Relaxed structures: NaLiSiH6

A uniaxial stress strained NaLiSiH6 along [111]. Positive strain is tensile. Indices refer to the conventional cell of the ordered crystal (F-43m). The atoms and the rest of the lattice relaxed, so that the only stress is the imposed one.

NaLiSiH6 (F-43m), relaxed in PBEsol+D3(BJ) (GPAW):
{"group": "F-43m", "cell": {"a": 6.874}, "sites": [["H", "24f", 0, 0, 0.2323], ["Li", "4b", 0, 0, 0.5], ["Na", "4c", 0.25, 0.25, 0.25], ["Si", "4a", 0, 0, 0]]}

NaLiSiH6 (F-43m), -0.5% uniaxial strain along [111], relaxed in PBE (VASP):
{"group": "R3m", "cell": {"a": 4.995, "c": 12.162}, "sites": [["H", "9b", 0.0303, 0.5152, 0.7427], ["H", "9b", 0.1819, 0.3637, 0.5905], ["Li", "3a", 0, 0, 0.5003], ["Na", "3a", 0, 0, 0.2501], ["Si", "3a", 0, 0, 0.9999]]}

NaLiSiH6 (F-43m), -0.5% uniaxial strain along [111], relaxed in PBEsol+D3(BJ) (GPAW):
{"group": "R3m", "cell": {"a": 4.867, "c": 11.846}, "sites": [["H", "9b", 0.0239, 0.512, 0.7444], ["H", "9b", 0.1787, 0.3574, 0.5889], ["Li", "3a", 0, 0, 0.5003], ["Na", "3a", 0, 0, 0.2502], ["Si", "3a", 0, 0, 0.9999]]}

NaLiSiH6 (F-43m), +0.5% uniaxial strain along [111], relaxed in PBE (VASP):
{"group": "R3m", "cell": {"a": 4.985, "c": 12.284}, "sites": [["H", "9b", 0.0297, 0.5149, 0.7421], ["H", "9b", 0.1816, 0.3631, 0.5911], ["Li", "3a", 0, 0, 0.5003], ["Na", "3a", 0, 0, 0.75], ["Si", "3a", 0, 0, 0.9999]]}

NaLiSiH6 (F-43m), +0.5% uniaxial strain along [111], relaxed in PBEsol+D3(BJ) (GPAW):
{"group": "R3m", "cell": {"a": 4.855, "c": 11.965}, "sites": [["H", "9b", 0.0233, 0.5116, 0.7438], ["H", "9b", 0.1782, 0.3565, 0.5896], ["Li", "3a", 0, 0, 0.4997], ["Na", "3a", 0, 0, 0.2499], ["Si", "3a", 0, 0, 0.0001]]}

NaLiSiH6 (F-43m), +1% uniaxial strain along [111], relaxed in PBE (VASP):
{"group": "R3m", "cell": {"a": 4.98, "c": 12.345}, "sites": [["H", "9b", 0.0295, 0.5148, 0.742], ["H", "9b", 0.1814, 0.3628, 0.5915], ["Li", "3a", 0, 0, 0.4993], ["Na", "3a", 0, 0, 0.2499], ["Si", "3a", 0, 0, 0.0002]]}

NaLiSiH6 (F-43m), +1% uniaxial strain along [111], relaxed in PBEsol+D3(BJ) (GPAW):
{"group": "R3m", "cell": {"a": 4.85, "c": 12.025}, "sites": [["H", "9b", 0.0227, 0.5114, 0.7434], ["H", "9b", 0.1781, 0.3563, 0.5898], ["Li", "3a", 0, 0, 0.5005], ["Na", "3a", 0, 0, 0.7503], ["Si", "3a", 0, 0, 0.9997]]}

NaLiSiH6 (F-43m), +1% uniaxial strain along [111], relaxed in r2SCAN (GPAW):
{"group": "R3m", "cell": {"a": 4.93, "c": 12.221}, "sites": [["H", "9b", 0.0291, 0.5145, 0.7421], ["H", "9b", 0.1812, 0.3623, 0.5914], ["Li", "3a", 0, 0, 0.4994], ["Na", "3a", 0, 0, 0.2498], ["Si", "3a", 0, 0, 0.0002]]}

NaLiSiH6 (F-43m), +1% uniaxial strain along [111], other dimensions held, relaxed in PBE (VASP):
{"group": "R3m", "cell": {"a": 4.99, "c": 12.345}, "sites": [["H", "9b", 0.0299, 0.5149, 0.7418], ["H", "9b", 0.1817, 0.3633, 0.5914], ["Li", "3a", 0, 0, 0.5006], ["Na", "3a", 0, 0, 0.75], ["Si", "3a", 0, 0, 0.9998]]}

NaLiSiH6 (F-43m), +1% uniaxial strain along [111], other dimensions held, relaxed in PBEsol+D3(BJ) (GPAW):
{"group": "R3m", "cell": {"a": 4.861, "c": 12.025}, "sites": [["H", "9b", 0.0234, 0.5117, 0.7436], ["H", "9b", 0.1783, 0.3566, 0.5899], ["Li", "3a", 0, 0, 0.4996], ["Na", "3a", 0, 0, 0.2497], ["Si", "3a", 0, 0, 0.0002]]}
